Relaxed structures: amorphous Co58B28Si14

A learned potential made each cell by melting and quenching, and DFT then relaxed it at 0 K.

A cell of the glass, with its volume free (28 B, 58 Co and 14 Si atoms), relaxed in r2SCAN:
100
Lattice="9.7465 0 0 0 9.7465 0 0 0 9.7465" pbc="T T T"
Co 3.517 8.801 0.07
B 9.32 1.488 0.331
Co 1.584 0.565 0.377
Co 8.057 3.016 0.53
Co 0.793 3.23 0.692
Co 6.671 8.836 0.835
Co 0.028 6.902 0.899
Si 6.311 1.375 1.009
Co 3.15 2.58 1.12
B 3.51 0.624 1.198
Co 2.515 6.413 1.235
Co 4.911 7.025 1.244
B 1.699 8.338 1.155
Si 8.676 4.905 1.507
B 8.411 8.272 1.481
B 2.277 4.371 1.675
Co 4.316 4.704 1.701
B 5.096 2.922 1.85
Co 8.237 0.921 1.958
B 3.273 8.185 2.044
Si 0.636 1.546 2.169
Co 7.411 6.639 2.157
Co 0.28 9.011 2.287
Co 4.778 9.384 2.353
B 4.14 1.528 2.49
Co 6.594 4.187 2.588
Co 0.825 5.286 2.809
B 9.328 7.055 2.831
B 5.953 7.843 2.759
B 5.589 5.965 2.905
Co 2.45 0.379 3.067
Co 8.787 3.096 3.081
Co 6.044 1.661 3.224
Co 7.542 8.905 3.199
Co 1.649 3.059 3.388
Co 1.857 7.545 3.421
Si 2.98 5.39 3.515
Co 4.218 7.295 3.645
Co 3.999 3.057 3.784
B 4.233 0.828 4.118
Co 8.492 5.536 4.103
Co 0.164 0.886 4.227
Co 9.415 8.133 4.438
B 0.243 4.143 4.469
Co 6.535 6.968 4.532
Si 7.69 1.134 4.627
B 1.371 9.177 4.578
Si 6.186 3.307 4.725
Co 5.716 9.289 4.692
Co 4.821 5.2 4.914
B 8.34 3.658 4.982
Si 0.746 6.234 5.146
B 7.704 8.769 5.189
Co 3.255 9.132 5.276
Co 2.554 1.711 5.386
Co 2.146 4.282 5.505
B 4.857 7.598 5.505
Co 0.166 2.534 5.844
B 3.932 3.302 5.815
Co 3.048 6.757 5.809
Co 5.097 1.616 5.873
Si 7.098 5.228 5.942
B 0.996 0.615 6.225
Co 8.327 7.175 6.289
B 6.467 8.18 6.257
Co 1.04 8.286 6.392
Co 8.734 0.245 6.51
Co 7.516 2.531 6.482
Co 9.215 4.741 6.471
Co 5.576 3.911 6.999
B 6.481 0.56 7.086
Co 5.618 6.488 7.097
Co 4.781 8.873 7.083
Si 3.613 4.953 7.167
B 2.8 8.137 7.296
Co 1.404 5.944 7.442
Co 2.476 0.336 7.627
Si 1.288 3.652 7.605
B 5.86 2.121 7.756
Co 3.678 2.57 7.772
B 8.898 3.12 7.898
B 0.499 9.494 7.858
Co 7.275 8.637 8.045
Co 0.405 1.673 8.285
Si 9.185 7.139 8.324
Si 7.216 4.256 8.524
Co 3.488 6.734 8.555
Co 7.662 1.315 8.663
Co 5.3 0.591 8.885
Co 1.443 8.052 8.903
Co 9.371 4.914 8.994
Si 5.446 7.846 8.994
B 2.143 2.373 9.058
B 3.418 1.162 9.278
Co 2.686 4.5 9.316
Si 5.095 5.325 9.356
B 1.379 6.034 9.405
Co 5.471 3.087 9.544
Co 7.279 6.434 9.525
Co 9.119 9.261 9.61

A cell of the glass, with its volume free (28 B, 58 Co and 14 Si atoms), relaxed in r2SCAN:
100
Lattice="9.7404 0 0 0 9.7404 0 0 0 9.7404" pbc="T T T"
Co 6.85 6.634 0.149
Co 1.925 9.124 0.1
B 9.486 5.974 0.291
Si 7.848 4.529 0.44
Si 8.621 0.057 0.482
Co 8.478 2.324 0.464
Co 5.332 4.544 0.468
B 6.673 1.489 0.845
Si 4.039 9.141 1.157
B 1.033 2.9 1.269
Si 3.244 5.404 1.338
Co 6.399 8.962 1.309
Co 2.796 1.406 1.388
Si 0.503 7.83 1.435
B 4.277 2.996 1.537
Co 4.966 6.854 1.679
Co 6.664 3.258 1.911
Co 1.031 5.259 2.009
B 6.514 5.451 1.999
Co 8.496 6.128 1.992
Co 0.38 0.943 2.086
Co 5.155 1.221 2.099
Co 2.644 7.601 2.14
B 2.024 9.505 2.13
B 6.925 7.221 2.417
Co 8.453 8.577 2.362
Co 2.58 3.559 2.53
Co 8.968 3.651 2.501
Co 7.603 1.094 2.578
B 0.893 2.662 3.017
Co 4.948 4.365 3.031
B 3.812 2.215 3.197
B 0.992 6.774 3.248
B 5.966 0.12 3.462
B 9.448 5.436 3.53
B 5.678 6.217 3.51
B 4.176 7.444 3.452
Co 3.649 9.557 3.537
Co 1.015 8.737 3.624
B 9.06 0.053 3.727
Co 2.95 5.771 3.659
Co 7.292 5.033 3.925
Si 7.145 2.77 4.15
Co 9.251 1.937 4.322
Co 8.7 7.35 4.32
Co 5.952 8.033 4.278
Co 2.097 1.803 4.441
Co 1.063 4.16 4.431
Co 5.162 1.783 4.531
Co 3.546 3.665 4.847
Co 7.315 0.313 4.914
Co 1.191 6.711 5.169
Co 4.966 5.629 5.308
Co 3.503 7.677 5.275
Si 8.942 5.37 5.512
Si 2.136 9.436 5.482
B 2.817 5.616 5.645
Co 9.558 9.455 5.645
Si 4.817 9.69 5.716
B 7.894 8.353 5.816
B 0.365 2.818 5.867
Co 7.05 6.53 6.084
B 2.108 3.065 6.16
Co 8.016 3.497 6.193
Si 5.555 3.559 6.15
B 8.858 1.523 6.258
Co 6.535 1.542 6.749
Co 9.35 7.208 6.793
Co 1.322 1.311 6.916
Co 3.931 1.924 6.872
Co 0.783 4.585 6.903
Co 6.462 8.771 7.016
Si 4.725 7.175 7.075
Co 3.37 4.374 7.177
Co 2.244 6.762 7.324
Co 3.26 9.14 7.471
Si 0.944 8.812 7.715
Co 5.881 5.263 7.753
Co 8.795 0.418 7.906
B 5.011 0.483 7.939
Si 9.125 2.776 8.019
B 1.82 3.108 7.998
B 7.383 7.112 7.96
Co 8.349 5.339 8.116
B 0.493 6.058 8.328
B 4.755 3.703 8.426
Co 6.819 3.189 8.475
B 2.071 5.057 8.492
Si 2.97 1.199 8.812
Co 6.679 0.616 8.922
Co 3.979 6.003 8.974
B 3.175 7.815 9.006
Co 5.119 8.346 9.04
B 7.226 8.507 9.023
Co 9.121 7.764 9.173
Co 0.892 1.696 9.384
Co 4.904 2.092 9.529
Co 0.508 4.199 9.459
Co 2.937 3.572 9.664
Co 1.729 6.604 9.739

A cell of the glass, with its volume free (28 B, 58 Co and 14 Si atoms), relaxed in r2SCAN:
100
Lattice="9.7297 0 0 0 9.7297 0 0 0 9.7297" pbc="T T T"
Co 2.355 5.731 0.131
Co 9.526 6.13 0.175
Co 2.458 8.228 0.177
Co 6.156 3.854 0.264
Co 5.813 7.653 0.438
B 5.284 5.735 0.519
Co 8.173 0.66 0.874
Co 4.24 1.81 0.981
Co 3.929 4.262 1.13
Si 0.203 8.586 1.08
Si 0.212 2.047 1.177
B 7.437 8.372 1.298
B 6.481 2.218 1.429
Co 7.245 5.899 1.406
Co 0.939 4.218 1.478
Co 1.925 0.557 1.594
Co 8.193 3.406 1.619
Co 5.94 0.239 1.711
Co 3.898 6.723 1.817
Si 3.94 8.997 1.803
B 2.515 5.288 2.21
Co 1.336 6.918 2.182
Si 2.524 2.876 2.331
B 5.491 5.598 2.41
Si 9.165 5.42 2.588
B 7.602 9.377 2.729
Co 8.702 7.648 2.813
B 5.426 1.842 2.867
Co 9.559 0.274 2.981
Co 6.062 3.69 2.954
Co 6.065 7.833 2.954
Co 7.524 1.637 3.2
Co 3.653 1.127 3.291
Co 0.237 2.776 3.401
Si 1.822 8.935 3.485
Co 3.924 4.832 3.613
Co 1.304 5.014 3.822
Co 7.158 5.795 3.772
B 5.041 6.467 4.013
B 4.568 2.898 4.107
B 0.785 6.949 4.126
Co 2.937 7.07 4.171
Si 8.153 3.767 4.271
Co 5.572 0.211 4.406
B 8.997 1.426 4.609
Co 2.483 3.002 4.57
B 4.655 8.052 4.708
Co 7.805 9.339 4.689
Co 1.325 1.063 4.815
Si 8.593 7.112 4.973
Si 5.91 4.566 5.159
B 9.628 9.484 5.207
B 3.902 1.716 5.267
Co 3.34 9.537 5.316
Co 6.617 2.323 5.419
Co 6.385 7.425 5.583
Si 2.486 4.995 5.698
Co 0.334 3.538 5.796
Co 1.434 8.129 5.772
Co 4.389 6.052 5.923
Co 4.301 3.475 6.204
Co 7.812 5.25 6.156
Co 0.454 6.05 6.217
B 3.478 7.778 6.192
B 5.019 8.931 6.299
Co 8.847 1.27 6.607
B 8.184 3.186 6.8
Co 8.907 8.39 6.783
Si 1.089 0.267 6.901
Co 4.944 1.157 6.943
Co 2.631 1.885 6.972
B 6.032 5.792 7.027
B 7.041 1.719 7.347
B 7.226 7.313 7.404
Co 6.739 9.339 7.35
Co 6.394 3.675 7.596
Co 2.684 6.683 7.654
Co 5.101 7.522 7.742
Co 2.991 9.164 7.717
Co 2.311 4.219 7.808
Si 0.626 2.577 7.924
B 8.865 6.57 7.884
Co 9.168 4.568 7.979
B 1 5.774 8.257
Si 0.841 7.898 8.255
Co 4.555 5.175 8.407
B 8.045 0.515 8.541
Si 4.222 2.9 8.583
Co 7.071 5.879 8.765
Co 8.322 2.511 8.901
Co 0.541 0.448 9.112
Co 8.276 8.222 9.137
Co 6.134 1.521 9.164
Co 4.646 9.51 9.242
B 0.932 4.309 9.301
B 3.995 6.902 9.391
B 2.821 0.6 9.491
B 6.7 9.35 9.527
Co 2.143 2.497 9.643
B 8.166 4.462 9.704

A cell of the glass, with its volume free (28 B, 58 Co and 14 Si atoms), relaxed in r2SCAN:
100
Lattice="9.7762 0 0 0 9.7762 0 0 0 9.7762" pbc="T T T"
Co 7.92 8.497 0.009
B 1.953 1.112 0.129
Co 5.079 8.378 0.12
Co 8.764 5.87 0.156
Co 5.82 2.493 0.265
Co 0.448 2.701 0.262
B 7.689 3.353 0.417
B 0.496 7.263 0.677
Co 2.252 4.489 0.965
Co 2.885 8.725 1.016
Si 6.274 0.356 1.065
Co 8.319 1.406 1.118
B 2.264 2.477 1.19
Co 3.79 1.236 1.282
B 4.058 3.318 1.348
Si 4.12 6.629 1.281
B 0.603 5.517 1.365
Co 6.233 4.654 1.506
Si 9.566 8.988 1.661
B 7.098 2.813 2.007
Co 8.835 4.042 1.961
Co 1.236 0.862 2.051
Co 1.969 6.803 2.059
Co 6.355 7.297 2.064
B 0.915 3.007 2.155
Co 9.209 6.782 2.357
Co 4.834 9.413 2.548
B 7.568 5.71 2.577
Co 5.276 2.415 2.785
Co 3.908 4.832 2.816
Co 7.695 9.272 2.768
Co 2.752 2.675 3.128
Co 1.235 4.722 3.209
Si 2.498 8.906 3.231
Co 4.056 7.25 3.512
B 3.736 1.035 3.561
Co 7.711 1.761 3.62
Co 7.107 4.001 3.737
Si 5.813 5.826 3.812
Co 0.287 2.522 3.907
Co 0.264 8.545 3.857
B 9.284 0.62 4.014
Si 8.991 5.207 4.131
Si 6.004 8.463 4.085
Co 7.771 7.149 4.244
Si 1.705 6.654 4.287
Co 1.706 0.739 4.565
Si 5.746 1.193 4.677
B 8.528 3.271 4.93
Co 5.035 3.68 4.879
Si 2.764 4.194 4.943
Co 4.08 9.306 4.971
B 3.383 7.432 5.382
Co 7.791 9.665 5.39
Co 3.564 1.937 5.539
Co 4.461 5.826 5.63
B 0.161 9.643 5.568
B 1.538 2.432 5.715
Co 0.587 4.246 5.66
Co 9.632 6.682 5.796
Co 7.003 5.371 5.912
Co 1.719 8.366 5.924
Co 6.967 2.687 6.001
Co 6.073 7.708 6.131
B 8.061 7.818 6.074
Co 9.309 1.798 6.195
Co 2.185 5.997 6.468
B 5.673 4.151 6.842
Si 4.584 0.292 6.966
Co 1.692 0.713 6.997
B 7.391 0.948 7.037
Si 8.566 4.061 6.993
Co 3.648 4.034 7.137
Co 3.848 7.846 7.314
Co 9.376 8.82 7.308
B 7.305 8.925 7.314
B 3.17 1.974 7.503
B 0.976 7.322 7.464
Co 5.277 2.379 7.734
Co 1.275 3.077 7.681
Co 5.436 6.056 7.733
Co 7.803 6.841 7.821
Co 0.294 5.447 7.897
B 3.518 5.879 7.941
B 2.19 8.676 7.917
B 5.931 8.097 8.122
Co 7.869 2.316 8.411
Si 9.732 1.099 8.493
Co 6.253 0.307 8.554
B 2.297 4.691 8.595
Co 6.864 4.468 8.652
Co 3.397 0.256 8.83
B 9.593 7.314 8.804
B 8.939 4.035 9.067
Co 3.218 2.784 9.249
Co 2.224 6.846 9.169
Co 0.948 9.094 9.465
B 0.717 4.627 9.558
Co 4.393 4.866 9.579
Si 6.431 6.471 9.742
